Relaxed crystal structures

Ti2Ni3As4 (P-6m2), relaxed in r2SCAN+rVV10:
{"group": "P-6m2", "cell": {"a": 3.708, "c": 11.287}, "sites": [["Ti", "2g", 0, 0, 0.1515], ["Ni", "1c", "1/3", "2/3", 0], ["Ni", "2g", 0, 0, 0.3905], ["As", "1e", "2/3", "1/3", 0], ["As", "1f", "2/3", "1/3", 0.5], ["As", "2h", "1/3", "2/3", 0.285]]}

Ti2Ni3As4 (P-3m1), relaxed in r2SCAN+rVV10:
{"group": "P-3m1", "cell": {"a": 3.682, "c": 11.586}, "sites": [["Ni", "1a", 0, 0, 0], ["As", "2d", "1/3", "2/3", 0.1033], ["Ti", "2c", 0, 0, 0.24], ["As", "2d", "2/3", "1/3", 0.364], ["Ni", "2d", "1/3", "2/3", 0.4319]]}

Ti2Ni3As4 (C2/m), relaxed in r2SCAN+rVV10:
{"group": "I2/m", "cell": {"a": 6.449, "b": 3.644, "c": 11.644, "beta": 91.3}, "sites": [["Ni", "2a", 0, 0, 0], ["Ti", "4i", 0.004, 0, 0.2527], ["As", "4i", 0.3113, 0, 0.1207], ["As", "4i", 0.3514, 0, 0.617], ["Ni", "4i", 0.65, 0, 0.081]]}

TiNi2As2 (P-3m1), relaxed in r2SCAN+rVV10:
{"group": "P-3m1", "cell": {"a": 3.806, "c": 5.894}, "sites": [["Ti", "1a", 0, 0, 0], ["As", "2d", "1/3", "2/3", 0.2492], ["Ni", "2d", "1/3", "2/3", 0.6463]]}

Ti2Ni3As4 (Pm), relaxed in r2SCAN+rVV10:
{"group": "Pm", "cell": {"a": 6.193, "b": 3.632, "c": 46.641, "beta": 88.48}, "sites": [["Ti", "1b", 0.978, 0.5, 0.0109], ["As", "1a", 0.2703, 0, 0.0194], ["Ni", "1a", 0.6481, 0, 0.0279], ["Ni", "1b", 0.3453, 0.5, 0.0485], ["As", "1b", 0.726, 0.5, 0.0565], ["Ti", "1a", 0.0179, 0, 0.0652], ["Ti", "1a", 0.513, 0, 0.0868], ["As", "1b", 0.2228, 0.5, 0.0967], ["Ni", "1b", 0.8387, 0.5, 0.1041], ["Ni", "1a", 0.1227, 0, 0.1238], ["As", "1a", 0.7279, 0, 0.1329], ["Ti", "1b", 0.4437, 0.5, 0.1462], ["Ti", "1b", 0.9461, 0.5, 0.1591], ["As", "1a", 0.2147, 0, 0.1751], ["As", "1b", 0.6617, 0.5, 0.1976], ["Ti", "1a", 0.4298, 0, 0.2249], ["Ti", "1a", 0.9325, 0, 0.2174], ["As", "1b", 0.1573, 0.5, 0.2432], ["As", "1a", 0.6879, 0, 0.2629], ["Ni", "1b", 0.4582, 0.5, 0.2765], ["Ni", "1a", 0.0426, 0, 0.2777], ["As", "1b", 0.8608, 0.5, 0.3076], ["As", "1a", 0.3443, 0, 0.3076], ["Ni", "1b", 0.5149, 0.5, 0.3317], ["Ni", "1a", 1.0148, 0, 0.3335], ["As", "1b", 0.1719, 0.5, 0.3598], ["As", "1a", 0.6725, 0, 0.3589], ["Ni", "1b", 0.504, 0.5, 0.3859], ["Ni", "1a", 1.0002, 0, 0.3867], ["As", "1b", 0.8315, 0.5, 0.4129], ["As", "1a", 0.3323, 0, 0.413], ["Ni", "1b", 0.4909, 0.5, 0.4398], ["Ni", "1a", 0.9916, 0, 0.44], ["As", "1b", 0.1506, 0.5, 0.466], ["As", "1a", 0.6502, 0, 0.466], ["Ti", "1b", 0.4786, 0.5, 0.4994], ["Ti", "1a", 0.9786, 0, 0.4994], ["As", "1b", 0.8069, 0.5, 0.5329], ["As", "1a", 0.307, 0, 0.5328], ["Ni", "1b", 0.4661, 0.5, 0.559], ["Ni", "1a", 0.9659, 0, 0.5589], ["As", "1b", 0.1255, 0.5, 0.586], ["As", "1a", 0.625, 0, 0.5859], ["Ni", "1b", 0.4535, 0.5, 0.6129], ["Ni", "1a", 0.9556, 0, 0.6122], ["As", "1b", 0.7853, 0.5, 0.6391], ["As", "1a", 0.2846, 0, 0.6398], ["Ni", "1b", 0.4425, 0.5, 0.6669], ["Ni", "1a", 0.9434, 0, 0.6656], ["As", "1b", 0.0982, 0.5, 0.6916], ["As", "1a", 0.6123, 0, 0.6912], ["Ni", "1b", 0.4951, 0.5, 0.7222], ["Ni", "1a", 0.9187, 0, 0.721], ["As", "1a", 0.2735, 0, 0.7366], ["As", "1b", 0.7841, 0.5, 0.7555], ["Ti", "1a", 0.5166, 0, 0.7783], ["Ti", "1a", 0.0143, 0, 0.7796], ["As", "1b", 0.2516, 0.5, 0.8017], ["As", "1a", 0.7687, 0, 0.8244], ["Ti", "1b", 0.5056, 0.5, 0.841], ["Ti", "1b", 0.002, 0.5, 0.8513], ["As", "1a", 0.2763, 0, 0.8668], ["Ni", "1a", 0.67, 0, 0.8758], ["Ni", "1b", 0.3818, 0.5, 0.8955], ["As", "1b", 0.7636, 0.5, 0.9024], ["Ti", "1a", 0.0469, 0, 0.9129], ["Ti", "1a", 0.5445, 0, 0.9343], ["As", "1b", 0.2493, 0.5, 0.943], ["Ni", "1b", 0.8649, 0.5, 0.9509], ["Ni", "1a", 0.1592, 0, 0.9716], ["As", "1a", 0.7784, 0, 0.9801], ["Ti", "1b", 0.4829, 0.5, 0.9886]]}

Ti2Ni3As4 (P63mc), relaxed in r2SCAN+rVV10:
{"group": "P6_3mc", "cell": {"a": 3.718, "c": 22.853}, "sites": [["As", "2b", "1/3", "2/3", 0], ["Ti", "2b", "2/3", "1/3", 0.0661], ["As", "2a", 0, 0, 0.1286], ["Ti", "2b", "1/3", "2/3", 0.1906], ["As", "2b", "2/3", "1/3", 0.2568], ["Ni", "2b", "1/3", "2/3", 0.3114], ["As", "2a", 0, 0, 0.3663], ["Ni", "2b", "2/3", "1/3", 0.3988], ["Ni", "2a", 0, 0, 0.4697]]}

Ti2Ni3As4 (P3m1), relaxed in r2SCAN+rVV10:
{"group": "P3m1", "cell": {"a": 3.672, "c": 11.788}, "sites": [["As", "1b", "1/3", "2/3", 0], ["Ti", "1a", 0, 0, 0.1232], ["As", "1c", "2/3", "1/3", 0.2549], ["Ti", "1a", 0, 0, 0.3873], ["As", "1b", "1/3", "2/3", 0.5117], ["Ni", "1a", 0, 0, 0.6208], ["As", "1c", "2/3", "1/3", 0.7299], ["Ni", "1b", "1/3", "2/3", 0.8028], ["Ni", "1c", "2/3", "1/3", 0.9324]]}

TiNiAs2 (P-3m1), relaxed in r2SCAN+rVV10:
{"group": "P-3m1", "cell": {"a": 3.509, "c": 5.774}, "sites": [["Ni", "1a", 0, 0, 0], ["Ti", "1b", 0, 0, 0.5], ["As", "2d", "1/3", "2/3", 0.2208]]}

Ti2Ni3As4 (P21/m), relaxed in r2SCAN+rVV10:
{"group": "P2_1/m", "cell": {"a": 12.72, "b": 3.586, "c": 8.772, "beta": 138.73}, "sites": [["Ni", "2e", 0.121, 0.25, 0.1659], ["As", "2e", 0.9509, 0.25, 0.7652], ["As", "2e", 0.3385, 0.25, 0.2372], ["Ni", "2e", 0.155, 0.75, 1.0003], ["As", "2e", 0.1889, 0.75, 0.7774], ["Ni", "2e", 0.3795, 0.25, 1.002], ["As", "2e", 0.5718, 0.75, 0.2247], ["Ti", "2e", 0.363, 0.75, 0.4933], ["Ti", "2e", 0.1252, 0.25, 0.5058]]}

Ti2Ni3As4 (P21/m), relaxed in r2SCAN+rVV10:
{"group": "P2_1/m", "cell": {"a": 6.368, "b": 3.572, "c": 11.615, "beta": 92.15}, "sites": [["Ni", "2e", 0.0635, 0.25, 0.0769], ["Ni", "2e", 0.3184, 0.75, -0.0034], ["As", "2e", 0.8631, 0.75, 0.1246], ["As", "2e", 0.4119, 0.25, 0.1296], ["Ti", "2e", 0.2271, 0.75, 0.2542], ["Ti", "2e", 0.7424, 0.25, 0.261], ["As", "2e", 0.0752, 0.25, 0.3948], ["As", "2e", 0.5722, 0.75, 0.3939], ["Ni", "2e", 0.2529, 0.75, 0.4989]]}

Ti3Ni4As4 (Pm), relaxed in r2SCAN+rVV10:
{"group": "Pm", "cell": {"a": 6.14, "b": 3.662, "c": 7.01, "beta": 89.69}, "sites": [["Ti", "1a", 0.026, 0, 0.665], ["Ti", "1b", 0.4701, 0.5, 0.17], ["Ti", "1a", 0.5342, 0, 0.7978], ["Ni", "1a", 0.1394, 0, 0.0416], ["Ni", "1b", 0.3652, 0.5, 0.541], ["Ni", "1b", 0.8526, 0.5, 0.9228], ["Ni", "1a", 0.6192, 0, 0.4231], ["As", "1a", 0.763, 0, 0.1141], ["As", "1b", 0.7516, 0.5, 0.5904], ["As", "1b", 0.2412, 0.5, 0.8578], ["As", "1a", 0.23, 0, 0.3591]]}

Ti2Ni3As4 (Pm), relaxed in r2SCAN+rVV10:
{"group": "Pm", "cell": {"a": 6.173, "b": 3.633, "c": 47.519, "beta": 90.23}, "sites": [["Ni", "1a", 0.151, 0, 0.0103], ["As", "1a", 0.7663, 0, 0.0192], ["Ti", "1b", 0.4772, 0.5, 0.0286], ["Ti", "1b", 0.9832, 0.5, 0.0478], ["As", "1a", 0.2591, 0, 0.0593], ["Ni", "1a", 0.6459, 0, 0.0661], ["Ni", "1b", 0.3943, 0.5, 0.0841], ["As", "1b", 0.7836, 0.5, 0.0927], ["Ti", "1a", 0.5497, 0, 0.1211], ["As", "1b", 0.2607, 0.5, 0.1305], ["Ni", "1b", 0.8804, 0.5, 0.1391], ["Ni", "1a", 0.1715, 0, 0.1575], ["As", "1a", 0.7753, 0, 0.1666], ["Ti", "1b", 0.492, 0.5, 0.1796], ["Ti", "1b", 0.9972, 0.5, 0.1923], ["As", "1a", 0.2696, 0, 0.2077], ["As", "1b", 0.7212, 0.5, 0.2301], ["Ti", "1a", 0.4958, 0, 0.2568], ["Ti", "1a", 0.9974, 0, 0.2494], ["As", "1b", 0.2281, 0.5, 0.2749], ["As", "1a", 0.7624, 0, 0.294], ["Ni", "1b", 0.538, 0.5, 0.3078], ["Ni", "1a", 0.1202, 0, 0.3085], ["As", "1b", 0.9419, 0.5, 0.3375], ["As", "1a", 0.4259, 0, 0.3383], ["Ni", "1b", 0.6037, 0.5, 0.362], ["Ni", "1a", 0.0989, 0, 0.3635], ["As", "1b", 0.2631, 0.5, 0.3894], ["As", "1a", 0.7636, 0, 0.389], ["Ni", "1b", 0.6001, 0.5, 0.4154], ["Ni", "1a", 0.0989, 0, 0.4161], ["As", "1b", 0.9355, 0.5, 0.4413], ["As", "1a", 0.4369, 0, 0.4415], ["Ti", "1b", 0.6016, 0.5, 0.4743], ["Ti", "1a", 0.1022, 0, 0.4743], ["As", "1b", 0.2671, 0.5, 0.5071], ["As", "1a", 0.7678, 0, 0.5071], ["Ni", "1b", 0.6045, 0.5, 0.5327], ["Ni", "1a", 0.1039, 0, 0.5329], ["As", "1b", 0.9412, 0.5, 0.5592], ["As", "1a", 0.4407, 0, 0.5593], ["Ni", "1b", 0.6056, 0.5, 0.5851], ["Ni", "1a", 0.1078, 0, 0.5858], ["As", "1b", 0.2717, 0.5, 0.6122], ["As", "1a", 0.7709, 0, 0.6115], ["Ni", "1b", 0.6086, 0.5, 0.6375], ["Ni", "1a", 0.1097, 0, 0.6389], ["As", "1b", 0.9359, 0.5, 0.6627], ["As", "1a", 0.45, 0, 0.6631], ["Ni", "1a", 0.0463, 0, 0.6932], ["Ni", "1b", 0.6241, 0.5, 0.6919], ["As", "1b", 0.2661, 0.5, 0.7073], ["As", "1a", 0.7523, 0, 0.7259], ["Ti", "1b", 0.0163, 0.5, 0.7484], ["Ti", "1b", 0.5182, 0.5, 0.7494], ["As", "1a", 0.2773, 0, 0.7713], ["As", "1b", 0.7532, 0.5, 0.7938], ["Ti", "1a", 0.0149, 0, 0.8098], ["Ti", "1a", 0.5183, 0, 0.8205], ["As", "1b", 0.238, 0.5, 0.8351], ["Ni", "1b", 0.8385, 0.5, 0.8439], ["Ni", "1a", 0.132, 0, 0.8626], ["As", "1a", 0.7508, 0, 0.8707], ["Ti", "1b", 0.4631, 0.5, 0.8804], ["As", "1a", 0.2292, 0, 0.9089], ["Ni", "1a", 0.6182, 0, 0.9174], ["Ni", "1b", 0.367, 0.5, 0.9354], ["As", "1b", 0.7539, 0.5, 0.9421], ["Ti", "1a", 0.0294, 0, 0.9537], ["Ti", "1a", 0.5358, 0, 0.9729], ["As", "1b", 0.2466, 0.5, 0.9823], ["Ni", "1b", 0.8619, 0.5, 0.9912]]}

Ti2Ni3As4 (Pm), relaxed in r2SCAN+rVV10:
{"group": "Pm", "cell": {"a": 5.717, "b": 3.532, "c": 12.902, "beta": 90.59}, "sites": [["Ti", "1a", 0, 0, 0], ["Ti", "1a", 0.1113, 0, 0.272], ["Ti", "1a", 0.4875, 0, 0.4767], ["Ti", "1b", 0.5026, 0.5, 0.7263], ["Ni", "1a", 0.459, 0, 0.114], ["Ni", "1a", 0.4833, 0, 0.9143], ["Ni", "1a", 0.9924, 0, 0.4926], ["Ni", "1b", 0.7858, 0.5, 0.1805], ["Ni", "1b", 0.798, 0.5, 0.3755], ["Ni", "1b", 1.0008, 0.5, 0.7143], ["As", "1a", 0.2335, 0, 0.6418], ["As", "1a", 0.6262, 0, 0.2822], ["As", "1a", 0.8022, 0, 0.8016], ["As", "1b", 0.1793, 0.5, 0.1301], ["As", "1b", 0.208, 0.5, 0.407], ["As", "1b", 0.2115, 0.5, 0.8767], ["As", "1b", 0.6519, 0.5, 0.0122], ["As", "1b", 0.7619, 0.5, 0.5596]]}
